Relaxed point defects in Sc5Zr3N8 (R-3m)

Each is one defect in a periodic cell, named by the atoms that it adds and removes. Nearby atoms may have rearranged, and its site needn't be the most stable one. Unless it was free, the lattice is the bulk crystal's, which may come from another functional.

One interstitial Cl atom (ClN32Sc20Zr12), relaxed in r2SCAN with the lattice free:
65
Lattice="6.471 3.736 -5.2767 6.4807 -3.7375 5.2874 -0.0036 -7.4811 -5.2874" pbc="T T T"
Sc 8.067 -2.825 -7.919
N 6.444 -3.762 -6.598
N 9.673 -3.786 -6.579
N 8.038 -0.953 -6.579
N 3.201 -5.634 -6.003
Zr 4.826 -4.696 -5.298
Zr 8.063 -4.693 -5.297
Zr 11.289 -4.706 -5.31
Zr 6.448 -1.894 -5.297
Sc 9.672 -1.898 -5.269
Zr 8.049 0.906 -5.31
N 6.451 -5.606 -3.996
N 9.675 -5.605 -4.01
N 12.912 -5.631 -3.994
N 4.85 -2.834 -3.996
N 8.061 -2.828 -3.991
N 11.299 -2.834 -3.992
N 6.463 -0.042 -4.01
N 9.675 -0.021 -3.992
N 8.059 2.774 -3.994
N 3.199 -5.635 -3.672
Sc 8.071 -6.533 -2.663
Sc 6.457 -3.754 -2.666
Sc 9.674 -3.733 -2.673
Sc 4.858 -0.967 -2.663
Sc 8.084 -0.979 -2.673
Sc 11.292 -0.963 -2.663
Sc 4.807 -6.518 -2.633
Sc 11.272 -6.516 -2.628
Sc 3.238 -3.802 -2.633
Sc 12.89 -3.785 -2.641
Sc 6.472 1.797 -2.628
Sc 9.647 1.832 -2.641
N 9.678 -7.179 -1.436
N 5.102 0.748 -1.436
N 6.439 -7.51 -1.338
N 4.834 -4.691 -1.317
N 8.038 -4.657 -1.342
N 11.32 -4.665 -1.334
N 3.196 -1.892 -1.338
N 6.465 -1.933 -1.342
N 9.678 -1.894 -1.336
N 12.899 -1.942 -1.328
N 8.1 0.913 -1.334
N 11.247 0.919 -1.328
Zr 6.417 -5.612 -0.051
Sc 9.71 -5.616 -0.063
Zr 4.828 -2.859 -0.051
Sc 6.471 -0.006 -0.063
Zr 8.095 -8.355 0.042
Zr 11.293 -2.861 -0.036
Zr 8.049 -2.835 -0.025
Zr 3.292 -0.036 0.042
Zr 9.648 -0.012 -0.036
Sc 12.758 -0.116 0.163
N 8.073 -6.606 1.275
N 6.42 -3.776 1.267
N 9.676 -3.762 1.29
N 8.06 -0.963 1.29
N 11.278 -0.971 1.321
N 4.796 -0.929 1.275
Sc 8.088 -4.918 2.467
Sc 6.265 -1.76 2.467
Sc 9.772 -1.84 2.574
Cl 7.756 -3.004 3.801
